Relaxed structures: In0.0625Al0.1875Ga0.75N/Al0.0625Ga0.9375N on GaN(0001)

Each layer is strained to the substrate's lattice, and an alloy is one quasirandom cell.

A superlattice of the two layers (Al7Ga39In2N48), relaxed in r2SCAN:
96
Lattice="6.364 0 0 -3.182 5.5114 0 0 0 31.0523" pbc="T T T"
N 1.722 0.888 0.626
N 4.647 0.888 0.631
N 0.003 3.785 0.6
N 3.184 3.633 0.683
In 0.004 1.837 1.327
Al 3.183 1.83 1.298
Ga -1.584 4.599 1.296
Ga 1.589 4.598 1.301
N 3.181 1.877 3.22
N -1.621 4.577 3.267
N 1.623 4.575 3.277
N 0.004 1.842 3.434
Ga 1.616 0.91 3.934
Ga 4.751 0.915 3.926
Ga -0.002 3.7 3.944
Al 3.186 3.671 3.877
N 3.22 3.694 5.785
N 1.602 0.875 5.885
N 4.763 0.915 5.866
N -0.034 3.705 5.895
Ga 0.001 1.836 6.483
Ga 3.181 1.855 6.477
Al -1.604 4.588 6.473
Ga 1.607 4.585 6.475
N 3.178 1.852 8.415
N -1.612 4.587 8.364
N 1.604 4.586 8.42
N -0.003 1.833 8.451
Ga 1.607 0.902 9.045
Ga -0.011 3.697 9.029
Ga 4.75 0.91 9.053
Ga 3.185 3.674 9.083
N 1.72 0.882 10.988
N 4.639 0.886 10.993
N -0.007 3.793 10.962
N 3.181 3.635 11.051
In -0.001 1.838 11.673
Al 3.179 1.828 11.66
Ga -1.589 4.6 11.674
Ga 1.582 4.599 11.666
N 3.179 1.875 13.58
N -1.625 4.577 13.643
N 1.619 4.576 13.639
N -0.002 1.839 13.779
Al 3.179 3.668 14.237
Ga 1.61 0.916 14.294
Ga 4.749 0.915 14.292
Ga -0.002 3.693 14.304
N 3.18 3.67 16.138
N 1.566 0.935 16.243
N 4.795 0.935 16.242
N -0.002 3.645 16.249
Al -0.002 1.836 16.827
Ga 3.181 1.847 16.846
Ga -1.603 4.587 16.839
Ga 1.599 4.588 16.839
N -0.001 1.835 18.725
N 3.182 1.842 18.791
N -1.598 4.589 18.787
N 1.597 4.589 18.787
Ga 1.583 0.921 19.406
Ga 4.78 0.921 19.406
Ga 0 3.665 19.403
Ga 3.182 3.674 19.434
N 1.59 0.918 21.359
N 4.776 0.918 21.359
N 0.001 3.67 21.357
N 3.183 3.673 21.38
Ga 0.001 1.836 21.999
Ga 3.183 1.831 22
Ga -1.586 4.593 22.001
Ga 1.588 4.593 22.001
N 0.002 1.837 23.947
N 3.184 1.831 23.955
N -1.584 4.594 23.955
N 1.587 4.594 23.955
Ga 1.589 0.919 24.595
Ga 4.779 0.92 24.595
Ga 0.002 3.668 24.598
Ga 3.184 3.673 24.576
N 3.184 3.674 26.52
N 1.555 0.939 26.553
N 4.813 0.939 26.553
N 0.002 3.63 26.558
Al 0.002 1.835 27.177
Ga 3.184 1.839 27.157
Ga -1.593 4.592 27.161
Ga 1.597 4.592 27.161
N 0.002 1.833 29.085
N 3.185 1.844 29.099
N -1.599 4.59 29.107
N 1.603 4.591 29.107
Ga 1.607 0.914 29.737
Ga 4.762 0.914 29.739
Ga 0.003 3.686 29.722
Ga 3.184 3.669 29.763

A superlattice of the two layers (Al6Ga41InN48), relaxed in r2SCAN:
96
Lattice="6.364 0 0 -3.182 5.5114 0 0 0 31.0523" pbc="T T T"
N 0.004 1.839 0.669
N 3.182 1.878 0.689
N -1.624 4.572 0.679
N 1.627 4.57 0.688
Ga 1.592 0.915 1.306
Ga 4.775 0.918 1.298
Ga -0.001 3.676 1.308
Al 3.187 3.676 1.299
N 4.777 0.92 3.245
N 3.221 3.696 3.196
N 1.591 0.879 3.264
N -0.033 3.693 3.269
Ga 0.003 1.836 3.889
Ga 3.183 1.85 3.857
Al -1.599 4.589 3.857
Ga 1.604 4.587 3.863
N 3.182 1.847 5.802
N -1.605 4.589 5.753
N 1.603 4.589 5.812
N -0.001 1.834 5.854
Ga 1.61 0.902 6.442
Ga -0.008 3.698 6.428
Ga 4.752 0.91 6.455
Ga 3.188 3.674 6.467
N 1.722 0.884 8.387
N 4.642 0.887 8.399
N 3.183 3.634 8.44
N -0.004 3.791 8.362
In 0.003 1.839 9.082
Al 3.18 1.831 9.062
Ga -1.589 4.599 9.067
Ga 1.586 4.597 9.065
N 3.178 1.88 10.986
N -1.625 4.577 11.037
N 1.623 4.574 11.043
N 0.002 1.842 11.196
Ga 1.614 0.911 11.701
Ga 4.748 0.915 11.691
Ga -0.004 3.7 11.709
Al 3.184 3.671 11.653
N 4.759 0.915 13.634
N 3.219 3.693 13.567
N 1.603 0.875 13.654
N -0.035 3.707 13.659
Ga 0 1.838 14.24
Al -1.6 4.589 14.248
Ga 3.18 1.85 14.26
Ga 1.601 4.587 14.253
N -1.6 4.589 16.145
N -0.002 1.836 16.196
N 3.18 1.843 16.207
N 1.595 4.589 16.203
Ga 1.588 0.91 16.824
Ga 4.773 0.918 16.834
Ga -0.009 3.677 16.821
Ga 3.187 3.678 16.842
N 1.59 0.913 18.781
N 4.771 0.917 18.787
N -0.004 3.676 18.779
N 3.183 3.675 18.795
Ga 0 1.837 19.417
Ga 3.18 1.833 19.425
Ga -1.589 4.593 19.432
Ga 1.587 4.592 19.425
N 0 1.836 21.371
N 3.181 1.833 21.382
N -1.588 4.593 21.387
N 1.587 4.593 21.382
Ga 1.587 0.92 22.025
Ga 4.776 0.92 22.022
Ga 0 3.668 22.026
Ga 3.181 3.673 22.013
N 1.555 0.939 23.985
N 4.81 0.939 23.982
N 0.001 3.631 23.985
N 3.182 3.673 23.963
Al 0 1.836 24.599
Ga 3.183 1.834 24.598
Ga -1.589 4.593 24.598
Ga 1.59 4.593 24.598
N 0.001 1.836 26.498
N 3.184 1.835 26.551
N -1.59 4.592 26.551
N 1.592 4.593 26.551
Ga 1.587 0.921 27.178
Ga 4.779 0.921 27.181
Ga 0.001 3.668 27.177
Ga 3.183 3.673 27.184
N 1.592 0.919 29.136
N 4.775 0.918 29.14
N 0.002 3.673 29.135
N 3.183 3.674 29.133
Ga 0.003 1.838 29.772
Ga 3.182 1.84 29.781
Ga -1.591 4.591 29.774
Ga 1.595 4.59 29.78
